Relaxed surfaces of Ni5Ta11O32 (Cmmm)

Miller indices refer to the conventional cell with roughly a = 6.7 Å, b = 6.7 Å, c = 24.3 Å. A slab's termination, or an adsorbate's site, needn't be the most stable one. Unless it was free, the lattice is the bulk crystal's, which may come from another functional.

A (110) slab (15 Ni, 96 O and 33 Ta atoms, net moment 27 μB), relaxed in r2SCAN with the first 64 atoms held:
144
Lattice="4.7286 0 0 0 24.2911 0 0 0 28.645" pbc="T T F"
O 0.954 1.581 11.734
O 0.9 4.554 11.679
O 0.958 7.52 11.738
O 0.958 10.715 11.738
O 0.958 13.577 11.738
O 0.958 16.771 11.738
O 0.9 19.737 11.679
O 0.954 22.71 11.734
O 3.26 0 12.239
O 3.32 2.963 12.179
O 3.318 6.123 12.18
O 3.274 9.104 12.225
O 3.301 12.146 12.198
O 3.274 15.187 12.225
O 3.318 18.168 12.18
O 3.32 21.328 12.179
Ta 2.355 1.531 13.14
Ni 2.355 4.529 13.14
Ta 2.355 7.52 13.14
Ta 2.355 10.523 13.14
Ta 2.355 13.768 13.14
Ta 2.355 16.771 13.14
Ni 2.355 19.762 13.14
Ta 2.355 22.761 13.14
O 1.45 0 14.041
O 1.39 2.963 14.101
O 1.391 6.123 14.1
O 1.436 9.104 14.055
O 1.409 12.146 14.082
O 1.436 15.187 14.055
O 1.391 18.168 14.1
O 1.39 21.328 14.101
O 3.756 1.581 14.546
O 3.751 7.52 14.542
O 3.751 10.715 14.542
O 3.751 13.577 14.542
O 3.751 16.771 14.542
O 3.756 22.71 14.546
O 3.81 4.554 14.601
O 3.81 19.737 14.601
Ni 4.71 0 15.504
Ta 4.71 3.008 15.504
Ta 4.71 6.07 15.504
Ni 4.71 9.098 15.504
Ta 4.71 12.146 15.504
Ni 4.71 15.193 15.504
Ta 4.71 18.221 15.504
Ta 4.71 21.284 15.504
O 0.881 4.554 16.408
O 0.881 19.737 16.408
O 0.935 1.581 16.462
O 0.94 7.52 16.466
O 0.939 10.715 16.466
O 0.939 13.577 16.466
O 0.94 16.771 16.466
O 0.935 22.71 16.462
O 3.301 2.963 16.907
O 3.3 6.123 16.909
O 3.282 12.146 16.926
O 3.3 18.168 16.909
O 3.301 21.328 16.907
O 3.241 0 16.967
O 3.255 9.104 16.953
O 3.255 15.187 16.953
O 2.864 2.924 7.348
O 2.645 12.146 7.337
O 2.864 21.367 7.348
O 3.069 0 7.437
O 3.002 6.15 7.386
O 3.002 18.141 7.386
O 3.069 9.131 7.452
O 3.069 15.16 7.452
Ta 2.466 1.535 8.44
Ni 2.333 4.513 8.406
Ta 2.481 7.498 8.433
Ta 2.481 16.793 8.433
Ni 2.333 19.778 8.406
Ta 2.466 22.756 8.44
Ta 2.408 10.572 8.475
Ta 2.408 13.719 8.475
O 1.234 0 9.13
O 1.235 9.209 9.163
O 1.235 15.082 9.163
O 1.259 2.933 9.317
O 1.228 6.227 9.273
O 1.222 12.146 9.315
O 1.228 18.064 9.273
O 1.259 21.359 9.317
O 3.722 1.568 9.833
O 3.696 7.537 9.832
O 3.671 10.725 9.817
O 3.671 13.566 9.817
O 3.696 16.754 9.832
O 3.722 22.723 9.833
O 3.769 4.562 9.897
O 3.769 19.729 9.897
Ni 0.019 0 10.745
Ta 0.01 3.027 10.779
Ta 0.007 6.037 10.787
Ni 0.011 9.094 10.786
Ni 0.011 15.197 10.786
Ta 0.007 18.255 10.787
Ta 0.01 21.264 10.779
Ta 0.033 12.146 10.86
Ta 2.361 1.514 17.869
Ni 2.366 4.54 17.905
Ta 2.37 7.559 17.854
Ta 2.358 10.533 17.91
Ta 2.358 13.758 17.91
Ta 2.37 16.732 17.854
Ni 2.366 19.751 17.905
Ta 2.361 22.777 17.869
O 1.385 0 18.738
O 1.366 9.095 18.744
O 1.366 15.196 18.744
O 1.335 2.984 18.799
O 1.338 6.115 18.8
O 1.362 12.146 18.777
O 1.338 18.176 18.8
O 1.335 21.307 18.799
O 3.602 1.626 19.328
O 3.599 7.475 19.323
O 3.591 10.727 19.33
O 3.591 13.564 19.33
O 3.599 16.816 19.323
O 3.602 22.665 19.328
O 3.585 4.547 19.507
O 3.585 19.744 19.507
Ni 4.674 0 20.223
Ta 0.092 3.01 20.203
Ta 0.088 6.086 20.202
Ni 4.667 9.096 20.239
Ni 4.667 15.195 20.239
Ta 0.088 18.205 20.202
Ta 0.092 21.281 20.203
Ta 0.14 12.146 20.268
O 0.69 4.548 21.204
O 0.606 10.674 21.215
O 0.606 13.617 21.215
O 0.69 19.743 21.204
O 0.506 1.602 21.259
O 0.49 7.485 21.271
O 0.49 16.806 21.271
O 0.506 22.689 21.259

A (001) slab (10 Ni, 64 O and 22 Ta atoms, net moment 18 μB), relaxed in r2SCAN:
96
Lattice="4.7286 0 0 0.0377 9.4571 0 0 0 39.1911" pbc="T T F"
Ni 0 0 7.649
O 1.442 1.323 7.63
O 3.324 8.134 7.63
Ta 2.202 2.194 9.03
O 1.089 3.775 8.978
O 3.677 5.682 8.978
Ta 2.564 7.263 9.03
O 3.818 1.046 9.129
O 0.948 8.411 9.129
Ta 0.019 4.729 10.232
O 3.391 3.319 10.381
O 1.375 6.138 10.381
Ta 0 0 10.544
O 1.433 1.381 10.523
O 3.333 8.076 10.523
O 3.835 0.905 12.04
Ni 2.44 2.423 11.978
O 0.941 3.829 11.963
O 3.826 5.628 11.963
Ni 2.326 7.034 11.978
O 0.932 8.552 12.04
Ta 0.019 4.729 13.36
Ta 0 0 13.616
O 1.416 1.409 13.579
O 3.352 3.327 13.579
O 1.415 6.13 13.579
O 3.35 8.048 13.579
O 3.763 0.972 14.989
Ta 2.326 2.421 14.955
O 0.97 3.783 14.959
O 3.796 5.674 14.959
Ta 2.441 7.036 14.955
O 1.003 8.485 14.989
Ni 0.019 4.729 16.518
Ni 0 0 16.559
O 1.457 1.459 16.556
O 3.288 3.28 16.56
O 1.478 6.177 16.56
O 3.309 7.998 16.556
Ta 2.385 2.352 17.973
Ta 2.382 7.105 17.973
O 3.773 0.956 18.168
O 0.978 3.764 18.159
O 3.788 5.693 18.159
O 0.994 8.501 18.168
Ta 0 0 19.622
O 1.428 1.423 19.596
O 3.319 3.306 19.595
Ta 0.019 4.729 19.569
O 1.447 6.152 19.595
O 3.338 8.034 19.596
O 3.77 0.964 21.032
O 0.975 3.772 21.023
O 3.792 5.685 21.023
O 0.997 8.493 21.032
Ta 2.363 2.376 21.218
Ta 2.403 7.081 21.218
O 1.459 1.449 22.631
O 3.29 3.269 22.635
Ni 0.019 4.729 22.632
O 1.476 6.188 22.635
O 3.307 8.008 22.631
Ni 0 0 22.673
O 3.777 0.946 24.232
Ta 2.422 2.308 24.236
O 0.985 3.756 24.202
O 3.782 5.701 24.202
Ta 2.345 7.15 24.236
O 0.989 8.511 24.232
O 1.396 1.401 25.612
O 3.331 3.319 25.612
Ta 0.019 4.729 25.575
O 1.435 6.138 25.612
O 3.371 8.056 25.612
Ta 0 0 25.831
O 3.807 0.899 27.228
Ni 2.308 2.306 27.213
O 0.913 3.824 27.151
O 3.854 5.633 27.151
Ni 2.459 7.151 27.213
O 0.96 8.558 27.228
Ta 0.019 4.729 28.647
O 3.314 3.347 28.668
O 1.452 6.11 28.668
O 1.356 1.41 28.811
O 3.41 8.047 28.811
Ta 0 0 28.959
O 0.929 3.682 30.062
O 3.837 5.775 30.062
O 3.658 0.954 30.213
Ta 2.545 2.535 30.161
Ta 2.221 6.923 30.161
O 1.108 8.503 30.213
Ni 0.019 4.729 31.543
O 3.306 3.405 31.561
O 1.461 6.052 31.561

A (113) slab (15 Ni, 96 O and 33 Ta atoms, net moment 27 μB), relaxed in r2SCAN with the first 54 atoms held:
144
Lattice="4.7286 0 0 0.0566 28.1299 0 0 0 26.9624" pbc="T T F"
O 3.358 1.503 11.28
O 1.486 25.935 11.346
Ni 2.449 27.796 11.321
O 3.812 6.617 11.533
O 0.992 2.921 11.593
Ni 0.038 4.769 11.563
O 1.446 8.035 11.846
Ni 2.411 9.872 11.806
O 3.375 11.733 11.781
O 1.015 13.162 12.103
Ni 0.057 15.01 12.068
O 3.827 16.891 12.053
O 3.349 21.922 12.307
O 1.484 18.359 12.377
Ta 2.43 20.235 12.381
Ta 0.075 25.273 12.585
O 3.904 27.037 12.57
O 1.034 23.536 12.685
Ta 2.393 2.255 12.833
O 3.297 4.031 12.827
O 1.427 0.533 12.941
Ta 0.038 7.366 13.08
O 3.867 9.157 13.08
O 0.992 5.651 13.188
Ta 2.411 12.455 13.314
O 3.33 14.284 13.322
O 1.448 10.765 13.438
O 3.827 19.363 13.496
Ta 0.057 17.642 13.605
O 1.015 15.921 13.714
O 3.394 24.519 13.772
O 1.512 20.999 13.887
Ta 2.43 22.828 13.896
O 3.793 1.503 14.022
O 0.975 26.126 14.13
Ta 0.075 27.917 14.13
O 3.358 6.62 14.269
O 1.488 3.122 14.383
Ta 2.393 4.899 14.377
O 3.808 11.748 14.525
O 0.937 8.246 14.64
Ta 0.038 10.011 14.625
Ta 2.411 15.049 14.829
O 3.358 16.925 14.833
O 1.493 13.361 14.903
Ni 0.057 20.274 15.142
O 3.827 22.122 15.107
O 1.015 18.392 15.157
O 1.467 23.551 15.429
Ni 2.43 25.411 15.404
O 3.396 27.248 15.364
Ni 0.019 2.385 15.647
O 3.793 4.233 15.616
O 0.973 0.536 15.677
O 4.027 8.796 7.413
O 1.031 5.422 7.5
O 3.315 13.882 7.514
O 1.432 10.642 7.615
Ni 0.058 7.069 7.735
Ni 2.438 12.172 7.864
O 3.932 18.958 7.927
O 1.256 15.742 8.006
O 1.229 20.953 8.127
Ni 0.191 17.208 8.182
O 4.21 1.15 8.359
O 2.887 23.797 8.396
O 1.278 26.206 8.408
Ta 0.181 9.825 8.65
Ta 2.087 4.795 8.844
O 3.313 6.353 8.823
O 1.473 2.946 8.902
Ta 2.534 14.733 8.896
Ta 0.161 27.626 8.95
O 3.879 11.509 8.986
O 1.11 8.065 9.094
Ta 2.142 22.148 9.164
O 1.446 13.158 9.312
O 3.456 16.582 9.313
Ta 4.718 19.768 9.306
O 1.203 18.329 9.594
O 3.856 21.601 9.598
Ta 2.369 25.104 9.729
O 3.398 26.875 9.715
O 3.777 3.901 9.811
Ta 0.024 2.333 9.979
O 1.197 23.568 10.073
O 3.459 9.072 10.214
O 0.957 0.392 10.276
O 1.384 5.557 10.349
Ta 2.526 7.498 10.272
O 3.838 14.107 10.413
O 1.009 10.663 10.53
Ta 0.079 12.37 10.491
Ta 2.46 17.301 10.741
O 3.489 19.286 10.788
O 1.386 20.982 10.793
O 1.469 15.791 10.906
O 3.738 24.606 11.003
Ni 4.698 22.659 11.208
Ni 2.252 7.423 15.733
O 1.345 5.466 16.018
Ni 0.207 12.572 16.009
O 1.337 10.697 16.111
O 3.825 9.27 16.293
O 3.446 14.342 16.426
O 1.368 16.039 16.419
O 3.398 19.522 16.375
Ta 2.404 17.982 16.467
O 3.778 24.597 16.619
O 3.289 1.651 16.679
Ta 0.163 22.698 16.691
O 1.107 21.112 16.783
O 3.576 6.637 16.858
Ta 2.428 27.838 16.977
Ta 4.663 5.03 17.229
O 3.743 11.766 17.224
O 1.457 26.263 17.171
O 0.921 3.235 17.291
O 1.526 8.521 17.492
Ta 2.5 10.28 17.561
O 1.008 13.739 17.619
O 3.666 16.986 17.612
Ta 4.539 7.95 17.882
Ta 0.157 15.558 17.92
O 1.473 18.718 17.949
O 3.477 22.103 17.886
Ta 2.442 2.524 18.029
Ta 2.743 13.225 18.031
O 3.889 27.231 18.041
O 0.969 23.801 18.134
Ta 4.493 25.388 18.116
Ta 2.469 20.466 18.388
O 1.844 0.856 18.615
O 3.534 3.961 18.56
O 0.456 6.301 18.638
O 1.951 11.582 18.83
O 3.622 9.174 18.909
O 3.631 14.404 19.101
Ni 0.038 18.046 19.121
O 0.993 16.32 19.3
O 3.724 19.549 19.333
Ni 2.454 23.167 19.285
O 3.455 24.786 19.487
O 1.63 21.44 19.663

A (111) slab (15 Ni, 96 O and 33 Ta atoms, net moment 27 μB), relaxed in r2SCAN with the first 78 atoms held:
144
Lattice="4.7286 0 0 0.0189 24.7471 0 0 0 30.8981" pbc="T T F"
Ta 2.355 1.051 11.82
O 3.318 5.742 11.756
O 1.408 21.203 11.905
Ni 4.729 14.914 12.11
O 3.829 19.546 12.091
O 0.958 10.333 12.199
Ni 2.355 3.994 12.393
O 3.274 8.659 12.369
O 1.469 24.123 12.412
O 3.774 22.475 12.606
O 0.958 13.143 12.745
Ta 4.729 17.885 12.688
O 3.301 11.65 12.923
O 1.39 2.273 13.038
Ta 2.355 6.93 12.964
O 3.756 0.831 13.21
Ta 4.729 20.891 13.274
O 0.958 16.279 13.356
Ta 2.355 9.878 13.538
O 3.274 14.631 13.531
O 1.391 5.375 13.64
O 3.81 3.739 13.832
Ni 4.729 23.844 13.848
O 0.9 19.201 13.865
O 3.318 17.565 14.057
O 1.436 8.309 14.165
Ta 2.355 13.062 14.158
O 3.751 6.661 14.341
Ta 4.71 2.049 14.423
O 0.954 22.109 14.487
Ta 2.355 16.01 14.732
O 3.32 20.667 14.659
O 1.409 11.29 14.773
Ta 4.71 5.055 15.008
O 3.751 9.798 14.951
O 0.935 0.465 15.091
O 1.436 14.281 15.328
Ni 2.355 18.946 15.304
O 3.26 23.564 15.285
O 3.751 12.607 15.498
O 0.881 3.394 15.605
Ni 4.71 8.026 15.587
O 3.301 1.737 15.791
O 1.391 17.198 15.941
Ta 2.355 21.889 15.877
O 3.751 15.743 16.108
O 0.94 6.294 16.23
Ta 4.71 11.018 16.169
O 3.3 4.838 16.397
Ta 2.336 0.147 16.461
O 1.39 20.3 16.547
O 3.81 18.643 16.733
O 0.939 9.43 16.84
Ni 4.71 14.01 16.751
Ni 2.336 3.09 17.034
O 3.255 7.756 17.01
O 1.45 23.22 17.053
O 3.756 21.571 17.247
Ta 4.71 16.982 17.33
O 0.939 12.239 17.387
Ta 2.336 6.026 17.606
O 3.282 10.747 17.565
O 1.371 1.37 17.679
Ta 4.71 19.988 17.915
O 3.756 24.675 17.851
O 0.94 15.375 17.997
Ta 2.336 8.974 18.18
O 3.255 13.727 18.173
O 1.372 4.472 18.281
O 3.791 2.836 18.473
O 0.881 18.297 18.506
Ni 4.71 22.94 18.49
O 3.3 16.661 18.698
O 1.417 7.406 18.807
Ta 2.336 12.159 18.8
O 3.732 5.758 18.982
Ta 4.691 1.145 19.064
O 0.935 21.205 19.128
O 4.425 20.464 7.364
O 4.037 23.505 7.824
O 1.3 17.541 8.353
O 4.215 1.846 8.462
Ta 0.191 19.02 8.507
Ta 4.634 22.033 8.626
O 3.112 15.456 8.958
O 4.012 4.66 9.122
Ni 0.016 0.105 9.212
O 1.09 20.285 9.448
O 3.421 18.549 9.48
O 4.239 7.519 9.552
O 1.113 23.073 9.723
Ta 4.625 2.968 9.82
Ta 2.27 13.862 9.892
O 3.372 21.654 9.931
O 1.177 12.369 9.967
Ta 2.381 16.85 9.975
O 1.111 1.447 10.399
Ta 4.618 5.969 10.396
O 3.816 10.558 10.355
O 1.226 15.342 10.588
O 3.339 24.471 10.674
O 1.124 4.343 10.789
Ni 2.384 19.837 10.823
Ni 4.694 8.859 10.948
O 3.746 13.531 10.95
O 3.374 2.665 11.187
O 1.274 18.073 11.173
Ta 2.369 22.839 11.266
Ta 4.667 11.75 11.394
O 3.662 16.702 11.446
O 1.06 7.168 11.548
O 3.41 19.813 19.338
O 1.338 10.35 19.411
Ta 4.682 4.104 19.63
Ta 2.312 15.225 19.621
O 3.628 8.87 19.655
O 0.996 24.293 19.704
O 1.35 13.334 19.904
Ni 2.307 18.086 19.902
Ni 4.697 7.16 20.064
O 3.474 22.638 20.087
O 0.926 2.497 20.22
O 3.612 11.617 20.214
O 3.44 0.788 20.479
Ta 2.237 20.982 20.479
O 1.492 16.466 20.64
O 3.57 14.597 20.838
O 0.951 5.362 20.91
Ta 0.036 10.253 20.942
Ni 4.607 13.13 21.146
Ta 2.252 23.985 21.07
O 3.424 3.924 21.161
O 1.019 8.457 21.339
O 1.841 19.441 21.313
O 3.407 6.704 21.43
Ni 2.352 2.128 21.673
O 1.645 22.307 21.767
O 0.79 11.511 21.972
Ta 2.201 4.995 22.235
Ta 2.511 8.011 22.325
O 1.841 0.388 22.418
O 3.627 9.48 22.478
O 1.609 3.518 23.029
O 1.978 6.569 23.471
